Relaxed structures from a DFT study of an O vacancy near the interface of SiO2 on Si0.75Ge0.25(110) strained to Si

They can include metastable forms and reference structures, such as a clean host or a free molecule. Learned potentials proposed many of the starting structures, and made any amorphous part.

A periodic cell (Ge24H6O72Si128, charge +2), relaxed in r2SCAN:
230
Lattice="10.8886 0 0 0 11.5491 0 -0.1192 0.8476 31.2664" pbc="T T T"
Si 1.502 4.106 0.524
Si 1.482 0.342 0.591
Si 7.948 2.161 0.6
Si 7.978 6.093 0.595
Si 1.471 7.912 0.63
Si 2.906 2.212 0.747
Si 2.868 6.037 0.659
Si 2.728 9.896 0.668
Si 6.65 0.209 0.788
Si 6.697 4.144 0.798
Si 6.695 8.038 0.826
Si 8.094 9.909 0.789
Si 9.494 2.211 2.434
Si 0.022 4.122 2.436
Si 9.496 6.038 2.441
Si 0.007 0.302 2.49
Ge 0.022 7.957 2.553
Si 9.53 9.933 2.624
Si 5.366 0.239 2.736
Si 4.027 6.054 2.696
Si 3.978 9.92 2.666
Si 4.054 2.187 2.761
Ge 5.42 4.123 2.777
Ge 5.391 7.995 2.783
Si 8.16 2.191 4.437
Si 1.234 0.281 4.522
Si 1.281 4.167 4.467
Si 8.203 6.045 4.467
Si 6.775 0.298 4.591
Ge 2.625 2.194 4.624
Si 6.851 4.141 4.642
Si 2.67 6.044 4.585
Si 1.294 7.954 4.592
Ge 2.652 9.899 4.62
Ge 8.185 9.903 4.6
Si 6.815 7.957 4.662
Si 9.489 6.098 6.446
Si 10.853 0.239 6.494
Si 5.455 0.255 6.54
Ge 9.455 2.18 6.458
Ge -0.019 4.141 6.474
Si 5.467 4.143 6.538
Si 4.068 6.051 6.494
Si -0.024 7.975 6.537
Ge 4.066 2.217 6.578
Si 5.431 7.967 6.563
Si 4.071 9.909 6.554
Si 9.503 9.898 6.577
Ge 8.126 6.056 8.408
Ge 1.327 0.281 8.465
Si 6.777 0.275 8.477
Si 2.699 2.217 8.522
Si 8.125 2.184 8.453
Si 1.319 4.118 8.47
Si 6.764 4.112 8.479
Ge 2.711 6.046 8.463
Si 1.321 8.006 8.476
Si 6.739 8.016 8.52
Si 2.73 9.872 8.494
Si 8.144 9.895 8.497
Si 9.473 2.196 10.386
Si -0.02 4.081 10.403
Si 4.06 6.095 10.425
Ge 9.526 6.071 10.399
Si 0.008 8.015 10.434
Si 9.495 9.911 10.422
Ge 5.4 11.81 10.44
Si 10.848 11.817 10.439
Si 3.997 2.212 10.463
Ge 5.413 4.12 10.45
Si 5.423 7.984 10.474
Si 4.015 9.876 10.468
Si 8.121 2.192 12.317
Si 1.303 4.111 12.35
Ge 2.67 6.061 12.35
Si 2.672 2.186 12.398
Si 6.763 4.106 12.416
Ge 8.123 6.053 12.385
Si 1.292 8.028 12.414
Si 6.726 8.004 12.437
Si 2.697 9.899 12.425
Ge 8.149 9.9 12.396
Si 1.326 11.817 12.366
Si 6.754 11.848 12.407
Si 4.035 2.181 14.316
Ge 9.496 2.229 14.254
Si 5.412 4.072 14.339
Si -0.006 4.153 14.297
Ge 4.081 6.076 14.335
Si 9.508 6.073 14.317
Si 5.404 11.826 14.335
Si -0.041 7.982 14.362
Si 5.416 8.033 14.398
Si 4.012 9.928 14.399
Si 9.467 9.879 14.389
Ge 0.002 11.785 14.359
Si 1.43 4.108 16.162
Ge 8.063 6.056 16.209
Si 2.759 2.172 16.277
Ge 8.188 2.198 16.276
Si 6.717 4.101 16.28
Si 2.704 6.039 16.261
Si 8.068 9.915 16.279
Si 6.737 11.838 16.268
Si 1.33 11.858 16.35
Ge 1.279 7.984 16.38
Si 6.677 8.03 16.392
Si 2.691 9.928 16.384
Si 0.172 4.204 18.092
Si 9.495 5.95 18.078
Si 4.088 2.188 18.232
Si 9.647 2.334 18.193
Si 4.006 6.007 18.201
Si 9.388 9.979 18.203
Si 5.436 11.806 18.231
Si 5.413 4.118 18.255
Si 10.646 7.981 18.273
Si -0.05 11.817 18.288
Si 5.27 7.955 18.361
Si 3.982 9.982 18.389
H 3.155 2.168 19.398
O 8.575 2.754 19.367
O 8.572 5.505 19.37
O 1.034 4.355 19.497
O 3.055 6.04 19.536
O 6.423 11.744 19.542
O 6.352 4.126 19.61
O 8.499 10.11 19.583
O 0.849 11.599 19.644
O 6.083 7.684 19.779
O 3.103 10.268 19.759
Si 7.933 4.129 19.953
Si 1.9 5.365 20.439
Si 7.395 10.866 20.493
Si 0.26 7.94 20.563
Si 1.766 10.661 20.607
O 0.988 6.56 21.029
O 1.055 9.273 21.026
H 9.814 7.976 21.185
Si 6.074 8.184 21.318
O 6.598 9.718 21.307
O 8.261 4.099 21.503
O 8.051 11.893 21.544
O 2.543 4.546 21.651
O 4.587 8.201 21.974
O 1.99 11.478 21.965
O 6.956 7.188 22.259
O 3.119 2.135 22.56
O 4.983 4.006 22.584
Si 3.386 3.72 22.73
Si 8.741 4.596 22.947
Si 7.705 0.845 23.048
O 9.182 6.162 22.974
O 6.602 2.016 23.059
Si 2.126 1.011 23.162
O 10.004 3.736 23.435
Si 8.087 7.268 23.436
O 0.744 1.704 23.639
Si 6.096 3.434 23.632
Si 4.416 8.35 23.583
O 8.401 8.864 23.565
O 9.062 1.298 23.763
O 7.399 4.374 23.844
O 7.052 11.18 23.86
O 3.193 9.316 23.96
Si 10.244 2.308 24.168
O 2.938 4.091 24.25
O 4.072 6.89 24.214
O 5.807 8.934 24.189
Si 7.232 9.683 24.377
O 2.755 11.83 24.467
H 0.441 9.288 24.768
O 0.842 10.144 24.931
O 7.808 6.869 25.005
Si 2.449 10.324 24.989
O 5.339 3.329 25.07
Si 3.879 3.849 25.555
O 10.153 2.565 25.774
Si 3.606 6.754 25.765
O 2.02 7.092 25.922
O 7.645 9.746 25.934
O 10.287 7.147 26.05
Si 8.801 6.498 26.231
O 9.037 4.902 26.293
O 3.957 5.278 26.323
O 3.226 2.73 26.504
O 3.004 10.097 26.503
O 4.447 7.875 26.561
Si 9.471 3.477 26.92
Si 0.762 7.13 26.931
H 7.112 12.065 26.879
Si 7 10.629 27.131
Si 4.162 9.293 27.29
O 5.456 10.234 27.317
O 8.151 2.82 27.607
O 8.169 7.08 27.609
O 1.345 1.37 27.8
O 0.779 8.458 27.841
Si 2.627 2.342 27.935
O 0.877 5.891 27.947
O 10.481 3.674 28.175
O 7.785 10.219 28.495
O 9.874 11.917 28.56
O 2.169 3.699 28.708
O 3.727 1.546 28.828
Si 0.789 4.542 28.807
O 3.84 8.861 28.829
O 7.434 4.987 28.93
Si 7.48 3.384 28.964
Si 7.449 6.587 28.961
Si 0.547 12.144 28.961
O 5.949 2.891 29.067
O 5.932 7.15 29.071
Si 0.283 9.312 29.106
Si 9.209 10.531 29.165
O 1.212 10.67 29.185
Si 4.764 7.982 29.827
Si 4.814 2.098 29.88
O 8.333 2.93 30.286
O 8.332 7.056 30.263
O 0.622 1.376 30.391
O 0.531 4.888 30.374
O 0.497 8.508 30.51
O 3.792 6.965 30.645
O 5.54 0.917 30.726
H 3.584 10.773 30.824
O 8.977 10.777 30.759
O 4.026 3.064 30.92
O 5.492 8.996 30.86
H 5.591 5.029 30.961

A periodic cell (Ge24H6O72Si128, charge +1, net moment 1 μB), relaxed in r2SCAN:
230
Lattice="10.8886 0 0 0 11.5491 0 -0.1192 0.8476 31.2664" pbc="T T T"
Si 1.515 0.292 0.611
Si 1.418 4.035 0.566
Si 7.942 6.079 0.64
Si 2.892 2.211 0.741
Si 1.608 7.889 0.739
Si 8.02 10.013 0.749
Si 2.826 5.925 0.817
Si 6.695 8.054 0.768
Si 2.808 9.9 0.826
Si 6.622 0.314 0.876
Si 7.99 2.204 0.945
Si 6.707 4.122 0.904
Si 0.021 0.287 2.517
Si -0.001 4.112 2.508
Si 9.483 6.021 2.466
Ge 10.875 7.96 2.523
Si 9.508 9.933 2.571
Si 9.528 2.189 2.666
Si 5.357 0.286 2.812
Si 4.018 2.186 2.782
Si 4.066 6.02 2.78
Ge 5.418 7.993 2.766
Si 4.044 9.922 2.794
Ge 5.415 4.095 2.864
Si 1.29 4.17 4.521
Si 8.205 6.04 4.509
Si 1.241 0.257 4.564
Si 6.796 0.297 4.649
Si 8.188 2.183 4.617
Si 2.667 6.058 4.638
Si 1.289 7.95 4.59
Ge 8.189 9.904 4.59
Ge 2.602 2.198 4.655
Si 6.876 4.116 4.705
Si 6.834 7.942 4.663
Ge 2.648 9.896 4.69
Si 10.86 0.237 6.54
Ge -0.011 4.154 6.531
Si 4.083 6.049 6.535
Si 9.5 6.085 6.482
Si -0.026 7.979 6.547
Si 5.458 0.252 6.582
Ge 4.077 2.205 6.599
Ge 9.491 2.166 6.595
Si 5.468 4.146 6.582
Si 5.444 7.971 6.575
Si 4.087 9.891 6.605
Si 9.512 9.888 6.58
Ge 8.127 6.06 8.44
Ge 1.356 0.26 8.497
Si 6.792 0.264 8.514
Si 2.706 2.218 8.545
Si 8.125 2.189 8.543
Si 1.347 4.11 8.508
Si 6.775 4.102 8.52
Ge 2.723 6.055 8.502
Si 1.338 7.995 8.484
Si 6.756 8.004 8.534
Si 2.743 9.867 8.536
Si 8.149 9.897 8.504
Si -0.006 4.086 10.434
Ge 9.548 6.06 10.415
Si 0.019 8.018 10.441
Si 9.517 9.9 10.423
Si 4.018 2.2 10.48
Si 9.496 2.187 10.45
Ge 5.418 4.125 10.482
Si 4.083 6.088 10.454
Si 5.438 7.986 10.493
Si 4.043 9.859 10.498
Si -0.029 11.818 10.461
Ge 5.409 11.813 10.468
Si 2.684 2.186 12.41
Si 8.139 2.192 12.37
Si 1.327 4.101 12.373
Si 6.788 4.094 12.432
Ge 2.68 6.066 12.372
Ge 8.14 6.052 12.4
Si 1.312 8.02 12.419
Si 6.753 7.993 12.449
Si 2.712 9.899 12.441
Ge 8.167 9.9 12.397
Si 1.35 11.805 12.381
Si 6.782 11.834 12.423
Si 4.061 2.17 14.32
Ge 9.523 2.218 14.302
Si 5.428 4.072 14.345
Si 0.014 4.151 14.318
Ge 4.108 6.068 14.344
Si 9.539 6.063 14.319
Si 5.426 11.826 14.344
Si -0.025 7.983 14.366
Si 5.435 8.034 14.41
Si 4.04 9.921 14.407
Si 9.493 9.869 14.383
Ge 0.02 11.784 14.371
Si 1.462 4.1 16.174
Ge 8.091 6.052 16.207
Si 2.777 2.165 16.277
Ge 8.203 2.197 16.323
Si 6.742 4.095 16.281
Si 2.732 6.038 16.27
Si 8.091 9.913 16.27
Si 6.761 11.828 16.279
Ge 1.316 7.976 16.371
Si 6.713 8.019 16.398
Si 2.717 9.926 16.389
Si 1.351 11.848 16.362
Si 0.2 4.196 18.096
Si 9.53 5.945 18.063
Si 4.111 2.18 18.228
Si 9.668 2.336 18.236
Si 5.432 4.114 18.239
Si 4.038 6.004 18.203
Si 9.417 9.966 18.183
Si 5.455 11.8 18.235
Si 10.68 7.977 18.261
Si -0.034 11.815 18.297
Si 5.309 7.945 18.366
Si 4.017 9.963 18.381
H 3.187 2.17 19.403
O 8.594 5.531 19.363
O 8.659 2.783 19.47
O 1.067 4.342 19.512
O 6.381 4.111 19.595
O 3.091 6.046 19.552
O 8.505 10.068 19.563
O 6.444 11.75 19.559
O 0.869 11.579 19.661
O 6.098 7.679 19.818
O 3.127 10.217 19.762
Si 7.953 4.164 19.954
Si 1.93 5.362 20.433
Si 0.277 7.917 20.545
Si 7.43 10.856 20.468
Si 1.788 10.62 20.587
O 1.012 6.546 21.042
O 1.061 9.252 21.049
H 9.837 7.946 21.19
Si 6.107 8.209 21.335
O 6.635 9.737 21.332
O 8.189 4.239 21.526
O 8.136 11.86 21.521
O 2.585 4.552 21.66
O 4.63 8.238 22.027
O 2.035 11.423 21.966
O 6.985 7.248 22.326
O 3.197 2.11 22.482
O 5.04 4.014 22.59
Si 3.444 3.698 22.692
Si 7.772 0.839 23
O 6.7 2.037 22.98
Si 8.752 4.638 22.96
Si 2.194 1.007 23.095
O 9.201 6.202 23.082
O 10.024 3.725 23.333
Si 8.102 7.319 23.508
O 0.806 1.703 23.562
Si 6.161 3.415 23.611
Si 4.442 8.359 23.624
O 9.132 1.265 23.743
O 8.409 8.917 23.693
O 7.063 11.213 23.832
O 7.445 4.362 23.907
O 3.196 9.301 24.009
Si 10.304 2.316 24.081
O 2.984 3.993 24.231
O 4.102 6.886 24.232
O 5.786 8.981 24.313
Si 7.217 9.753 24.449
O 2.817 11.847 24.427
H 0.401 9.854 24.52
O 5.387 3.211 25.034
Si 2.541 10.371 25.023
O 7.778 6.924 25.069
O 0.974 10.067 25.26
Si 3.934 3.73 25.525
O 10.255 2.603 25.685
Si 3.519 6.595 25.711
O 1.902 6.755 25.781
O 7.545 9.943 26.028
O 9.242 4.986 26.139
O 10.198 7.345 26.247
O 4.014 5.168 26.275
Si 8.782 6.526 26.275
H 5.93 11.881 26.428
O 3.298 2.635 26.506
O 3.246 10.209 26.506
O 4.196 7.713 26.674
Si 9.486 3.523 26.765
Si 0.764 7.068 26.893
Si 6.646 10.783 27.087
O 8.016 2.942 27.178
Si 4.137 9.159 27.322
O 7.991 6.83 27.649
O 1.355 1.323 27.733
O 1.23 8.39 27.708
O 5.558 9.736 27.723
Si 2.606 2.315 27.913
O 0.736 5.89 27.987
O 10.353 3.641 28.144
O 7.495 11.317 28.325
O 10.034 11.794 28.478
O 2.074 3.692 28.594
Si 7.404 3.131 28.675
O 5.822 2.857 28.848
Si 0.682 4.498 28.797
O 3.638 1.527 28.893
O 3.517 8.748 28.908
Si 0.68 11.999 28.907
Si 7.368 6.314 29.037
Si 1.745 9.062 29.046
O 1.565 10.637 28.991
O 7.549 4.697 29.092
O 5.796 6.874 29.109
Si 8.627 11.973 29.251
O 8.223 1.989 29.528
Si 4.766 2.162 29.865
Si 4.711 7.769 29.916
O 8.233 6.911 30.276
O 0.689 1.16 30.366
O 0.481 4.806 30.376
O 1.079 8.485 30.372
O 8.762 11.131 30.622
O 3.682 6.847 30.707
O 5.551 1.077 30.769
O 5.46 8.892 30.769
O 3.974 3.173 30.855
H 5.653 4.927 31.022
H 3.646 10.737 30.953

A periodic cell (Ge24H6O72Si128, charge +1, net moment 1 μB), relaxed in r2SCAN:
230
Lattice="10.8886 0 0 0 11.5491 0 -0.1192 0.8476 31.2664" pbc="T T T"
Si 1.495 0.258 0.631
Si 7.934 2.142 0.615
Si 1.473 4.035 0.595
Si 7.894 6.062 0.631
Si 1.588 7.886 0.732
Si 8.076 9.871 0.75
Si 6.651 0.177 0.791
Si 2.89 2.159 0.772
Si 6.657 4.095 0.842
Si 2.838 5.941 0.816
Si 6.64 8.02 0.833
Si 2.801 9.88 0.842
Si 9.463 5.999 2.442
Si 10.876 0.268 2.5
Si 9.473 2.164 2.462
Si 10.868 4.084 2.473
Ge 10.862 7.933 2.519
Si 9.499 9.901 2.605
Si 5.412 0.225 2.773
Si 4.05 2.124 2.784
Ge 5.417 4.058 2.837
Si 4.069 5.989 2.778
Ge 5.393 7.964 2.821
Si 4.042 9.901 2.8
Si 1.222 0.245 4.545
Si 8.176 2.163 4.492
Si 1.276 4.127 4.493
Si 8.202 6.015 4.497
Si 6.799 0.27 4.636
Ge 2.611 2.164 4.641
Si 2.654 6.017 4.621
Si 1.29 7.921 4.574
Ge 8.185 9.878 4.612
Si 6.871 4.091 4.678
Si 6.835 7.917 4.685
Ge 2.631 9.884 4.678
Si 10.852 0.223 6.522
Ge 9.476 2.148 6.503
Ge -0.013 4.126 6.508
Si 4.073 6.022 6.519
Si 9.503 6.062 6.467
Si -0.023 7.957 6.534
Si 5.451 0.237 6.566
Ge 4.069 2.187 6.594
Si 5.464 4.123 6.562
Si 5.428 7.949 6.577
Si 4.076 9.877 6.592
Si 9.516 9.866 6.585
Ge 8.124 6.045 8.424
Si 6.788 0.249 8.495
Ge 1.347 0.251 8.482
Si 2.701 2.204 8.539
Si 8.12 2.175 8.479
Si 1.338 4.092 8.492
Si 6.77 4.088 8.499
Ge 2.717 6.035 8.489
Si 1.337 7.979 8.472
Si 6.748 7.988 8.529
Si 2.736 9.857 8.525
Si 8.143 9.881 8.499
Si 9.486 2.178 10.404
Si -0.015 4.076 10.417
Si 4.077 6.076 10.441
Ge 9.541 6.052 10.402
Si 0.014 8.009 10.428
Si 9.511 9.89 10.416
Si -0.037 11.811 10.444
Si 4.014 2.192 10.472
Ge 5.417 4.115 10.467
Si 5.43 7.976 10.486
Si 4.037 9.852 10.487
Ge 5.406 11.804 10.454
Si 8.134 2.188 12.336
Si 2.678 2.184 12.4
Si 1.317 4.097 12.358
Si 6.784 4.09 12.42
Ge 8.135 6.049 12.389
Ge 2.674 6.061 12.359
Si 1.306 8.017 12.407
Si 6.747 7.989 12.441
Si 2.705 9.897 12.431
Ge 8.162 9.896 12.39
Si 1.342 11.803 12.366
Si 6.777 11.831 12.41
Si 4.055 2.174 14.311
Ge 9.517 2.22 14.272
Si 5.424 4.075 14.337
Si 0.008 4.153 14.305
Ge 4.101 6.069 14.332
Si 9.532 6.066 14.31
Si 5.418 11.829 14.332
Si -0.028 7.984 14.357
Si 5.425 8.037 14.399
Si 4.032 9.924 14.4
Si 9.488 9.87 14.377
Ge 0.015 11.786 14.357
Si 1.459 4.106 16.161
Ge 8.078 6.062 16.198
Si 2.778 2.174 16.27
Ge 8.194 2.204 16.292
Si 6.734 4.103 16.277
Si 2.731 6.043 16.264
Si 8.079 9.92 16.261
Si 6.751 11.836 16.269
Si 1.351 11.857 16.346
Ge 1.314 7.983 16.364
Si 6.697 8.029 16.39
Si 2.715 9.934 16.391
Si 0.189 4.209 18.076
Si 9.52 5.958 18.051
Si 4.109 2.194 18.226
Si 9.66 2.346 18.202
Si 5.434 4.127 18.248
Si 4.034 6.016 18.202
Si 10.668 7.991 18.246
Si 9.409 9.982 18.169
Si 5.454 11.815 18.234
Si -0.042 11.829 18.27
Si 5.299 7.963 18.368
Si 4.005 9.987 18.399
H 3.181 2.182 19.398
O 8.641 2.784 19.43
O 8.593 5.537 19.355
O 1.047 4.358 19.496
O 3.076 6.056 19.544
O 6.383 4.127 19.607
O 8.518 10.101 19.561
O 0.85 11.6 19.641
O 6.449 11.768 19.555
O 6.114 7.695 19.805
O 3.116 10.268 19.779
Si 7.961 4.166 19.946
Si 1.906 5.381 20.419
Si 0.259 7.941 20.53
Si 7.438 10.879 20.467
Si 1.759 10.655 20.588
O 0.991 6.569 21.023
O 1.046 9.274 21.034
H 9.819 7.973 21.177
Si 6.12 8.224 21.324
O 6.647 9.752 21.325
O 8.253 4.213 21.511
O 8.133 11.883 21.53
O 2.545 4.573 21.654
O 4.637 8.252 22.001
O 1.945 11.467 21.973
O 6.989 7.267 22.325
O 3.125 2.138 22.5
O 4.998 4.017 22.563
Si 3.401 3.722 22.689
Si 7.749 0.863 23.005
O 6.675 2.058 22.964
Si 8.742 4.656 22.96
Si 2.127 1.034 23.12
O 9.197 6.219 23.066
O 9.997 3.761 23.424
Si 8.102 7.334 23.512
Si 6.128 3.438 23.584
Si 4.443 8.372 23.597
O 0.761 1.732 23.653
O 8.397 8.934 23.707
O 9.091 1.298 23.775
O 7.037 11.235 23.831
O 7.4 4.405 23.86
O 3.188 9.307 23.962
Si 10.252 2.343 24.164
O 2.965 4.046 24.228
O 4.122 6.897 24.211
O 5.776 8.998 24.299
H 0.395 9.805 24.421
Si 7.199 9.775 24.449
O 2.782 11.846 24.419
O 5.366 3.235 25.014
Si 2.507 10.357 24.979
O 7.795 6.917 25.068
O 0.937 10.037 25.179
Si 3.918 3.763 25.515
Si 3.558 6.631 25.702
O 10.154 2.616 25.769
O 1.949 6.834 25.781
O 7.519 9.968 26.028
O 10.242 7.228 26.221
O 9.027 4.945 26.337
O 4.024 5.197 26.272
Si 8.763 6.538 26.31
O 3.261 2.667 26.481
O 3.192 10.194 26.468
O 4.26 7.754 26.642
H 6.164 12.064 26.635
Si 9.475 3.508 26.935
Si 0.809 7.098 26.9
Si 6.714 10.812 27.16
Si 4.133 9.196 27.288
O 8.176 2.81 27.622
O 8.025 7.1 27.638
O 1.178 8.47 27.696
O 5.504 9.858 27.706
O 1.354 1.37 27.787
Si 2.64 2.337 27.92
O 0.902 5.953 28.027
O 10.498 3.718 28.171
O 7.628 11.082 28.454
O 10.186 11.474 28.479
O 2.189 3.719 28.647
O 3.718 1.528 28.825
Si 0.813 4.558 28.827
O 7.316 4.958 28.879
O 3.509 8.76 28.878
Si 0.756 11.96 28.934
Si 7.459 3.358 28.972
Si 7.318 6.552 28.973
O 5.765 7.107 29.045
Si 1.761 9.092 29.037
O 1.757 10.679 29.031
O 5.947 2.814 29.066
Si 9.016 10.524 29.087
Si 4.791 2.072 29.905
Si 4.662 7.872 29.925
O 8.333 2.956 30.289
O 8.186 7.011 30.269
O 0.682 1.129 30.383
O 0.564 4.857 30.396
O 1.07 8.522 30.355
O 3.669 6.886 30.69
O 8.972 10.7 30.702
O 5.482 0.89 30.764
O 5.392 8.953 30.847
O 3.981 3.058 30.901
H 5.556 4.993 30.996
H 3.628 10.721 30.969

A periodic cell (Ge24H6O72Si128, charge +2), relaxed in r2SCAN:
230
Lattice="10.8886 0 0 0 11.5491 0 -0.1192 0.8476 31.2664" pbc="T T T"
Si 1.508 0.286 0.603
Si 1.42 4.034 0.552
Si 7.954 6.095 0.623
Si 2.881 2.204 0.738
Si 1.602 7.883 0.723
Si 8.019 9.989 0.743
Si 6.69 4.147 0.848
Si 2.831 5.92 0.796
Si 6.675 8.048 0.76
Si 2.799 9.892 0.812
Si 6.561 0.245 0.876
Si 7.833 2.171 1.102
Si 0.021 0.261 2.508
Si 0.003 4.122 2.493
Si 9.476 6.017 2.461
Ge 10.875 7.951 2.509
Si 9.547 2.184 2.648
Si 9.499 9.921 2.571
Si 4.084 5.997 2.748
Si 5.33 0.265 2.844
Si 4.001 2.167 2.778
Ge 5.422 7.976 2.767
Si 4.029 9.893 2.783
Ge 5.432 4.048 2.869
Si 1.288 4.159 4.514
Si 8.21 6.037 4.508
Si 1.24 0.245 4.56
Si 8.167 2.171 4.617
Si 2.687 6.031 4.619
Si 1.297 7.93 4.571
Ge 8.192 9.888 4.593
Si 6.792 0.277 4.658
Ge 2.599 2.187 4.663
Si 6.883 4.115 4.71
Si 6.831 7.932 4.667
Ge 2.645 9.882 4.687
Si -0.017 0.22 6.541
Ge -0.006 4.147 6.528
Si 4.083 6.04 6.531
Si 9.504 6.076 6.481
Si -0.012 7.96 6.538
Si 5.454 0.239 6.592
Ge 4.079 2.195 6.602
Ge 9.507 2.152 6.58
Si 5.465 4.136 6.586
Si 5.443 7.96 6.577
Si 4.085 9.879 6.604
Si 9.522 9.873 6.576
Ge 8.133 6.052 8.441
Ge 1.363 0.25 8.501
Si 6.8 0.251 8.514
Si 2.709 2.208 8.549
Si 8.125 2.178 8.531
Si 1.352 4.101 8.507
Si 6.781 4.095 8.517
Ge 2.726 6.045 8.502
Si 1.342 7.986 8.483
Si 6.758 7.995 8.534
Si 2.747 9.857 8.538
Si 8.158 9.883 8.502
Si 9.503 2.179 10.44
Si -0.002 4.079 10.432
Ge 9.553 6.053 10.416
Si 0.024 8.01 10.442
Si 9.523 9.891 10.424
Si 4.026 2.192 10.48
Ge 5.425 4.116 10.482
Si 4.089 6.079 10.453
Si 5.443 7.977 10.494
Si 4.049 9.851 10.498
Si -0.025 11.809 10.462
Ge 5.416 11.803 10.471
Si 2.691 2.18 12.409
Si 8.145 2.186 12.364
Si 1.334 4.096 12.371
Si 6.795 4.088 12.432
Ge 8.145 6.047 12.401
Ge 2.688 6.059 12.371
Si 1.32 8.014 12.418
Si 6.759 7.987 12.45
Si 2.717 9.894 12.441
Ge 8.173 9.893 12.398
Si 1.356 11.8 12.381
Si 6.79 11.829 12.424
Si 4.068 2.168 14.319
Ge 9.53 2.216 14.297
Si 0.021 4.147 14.316
Si 5.434 4.069 14.346
Ge 4.115 6.065 14.344
Si 9.547 6.06 14.317
Si 5.431 11.823 14.342
Si -0.016 7.979 14.366
Si 5.44 8.031 14.411
Si 4.046 9.918 14.406
Si 9.501 9.865 14.383
Ge 0.026 11.781 14.371
Si 1.469 4.099 16.172
Ge 8.096 6.051 16.203
Si 2.783 2.166 16.275
Ge 8.207 2.197 16.319
Si 6.748 4.095 16.282
Si 2.738 6.037 16.27
Si 8.096 9.912 16.268
Si 6.767 11.828 16.275
Ge 1.323 7.975 16.373
Si 6.719 8.018 16.399
Si 2.722 9.925 16.388
Si 1.359 11.848 16.36
Si 0.205 4.199 18.094
Si 9.536 5.948 18.06
Si 4.115 2.182 18.227
Si 9.674 2.339 18.234
Si 5.437 4.115 18.244
Si 4.043 6.006 18.206
Si 9.423 9.97 18.18
Si 5.461 11.804 18.231
Si 10.684 7.98 18.26
Si -0.029 11.818 18.294
Si 5.313 7.948 18.37
Si 4.023 9.967 18.383
H 3.186 2.168 19.397
O 8.594 5.535 19.354
O 8.663 2.787 19.463
O 1.071 4.346 19.508
O 3.09 6.053 19.549
O 6.387 4.111 19.599
O 8.512 10.076 19.559
O 6.454 11.759 19.55
O 0.875 11.584 19.656
O 6.099 7.688 19.823
O 3.132 10.226 19.762
Si 7.96 4.168 19.953
Si 1.93 5.369 20.431
Si 0.279 7.925 20.546
Si 7.439 10.867 20.463
Si 1.793 10.628 20.587
O 1.01 6.551 21.039
O 1.067 9.258 21.047
H 9.837 7.957 21.187
Si 6.113 8.225 21.337
O 6.644 9.751 21.33
O 8.21 4.248 21.523
O 8.143 11.873 21.515
O 2.584 4.562 21.66
O 4.64 8.26 22.036
O 2.034 11.434 21.965
O 6.993 7.269 22.331
O 3.196 2.123 22.488
O 5.04 4.027 22.588
Si 3.445 3.712 22.692
Si 7.773 0.852 22.993
O 6.701 2.049 22.972
Si 8.758 4.653 22.961
Si 2.192 1.019 23.095
O 9.205 6.217 23.09
O 10.029 3.743 23.352
Si 8.105 7.334 23.514
O 0.807 1.714 23.57
Si 6.164 3.426 23.604
Si 4.454 8.376 23.633
O 9.131 1.279 23.74
O 8.413 8.93 23.722
O 7.066 11.228 23.83
O 7.447 4.375 23.9
O 3.2 9.307 24.02
Si 10.303 2.325 24.084
O 2.99 4.013 24.234
O 4.125 6.9 24.241
O 5.79 9.002 24.335
O 2.814 11.857 24.427
Si 7.221 9.777 24.464
H 0.392 9.883 24.52
O 5.395 3.221 25.032
Si 2.536 10.382 25.02
O 7.772 6.925 25.072
O 0.97 10.074 25.262
Si 3.944 3.745 25.52
O 10.245 2.598 25.695
Si 3.539 6.606 25.716
O 1.921 6.76 25.784
O 7.541 9.995 26.047
O 9.209 4.97 26.163
O 10.204 7.322 26.233
O 4.032 5.179 26.282
Si 8.78 6.521 26.267
H 5.892 11.916 26.415
O 3.302 2.649 26.504
O 3.236 10.224 26.51
O 4.208 7.729 26.686
Si 9.482 3.511 26.779
Si 0.771 7.064 26.881
Si 6.627 10.84 27.088
O 8.027 2.914 27.236
Si 4.143 9.184 27.314
O 7.996 6.845 27.645
O 1.348 1.331 27.728
O 1.218 8.393 27.698
O 5.554 9.778 27.737
Si 2.603 2.321 27.901
O 0.746 5.892 27.986
O 10.357 3.639 28.154
O 7.45 11.431 28.329
O 9.999 11.864 28.487
O 2.079 3.69 28.605
Si 7.401 3.153 28.714
Si 0.687 4.501 28.79
O 3.63 1.523 28.884
O 5.823 2.86 28.878
O 3.51 8.77 28.904
Si 0.658 12.02 28.899
Si 7.367 6.341 29.026
Si 1.73 9.069 29.03
O 1.514 10.642 28.993
O 7.536 4.721 29.121
O 5.797 6.896 29.112
Si 8.6 12.031 29.27
O 8.212 2.048 29.645
Si 4.749 2.152 29.86
Si 4.694 7.79 29.894
O 8.238 6.937 30.266
O 0.679 1.172 30.367
O 0.474 4.806 30.374
O 1.084 8.476 30.361
O 8.736 11.144 30.616
O 3.676 6.85 30.686
O 5.515 1.048 30.768
O 5.439 8.902 30.771
O 3.971 3.159 30.863
H 3.63 10.735 30.935
H 5.596 4.903 31.008
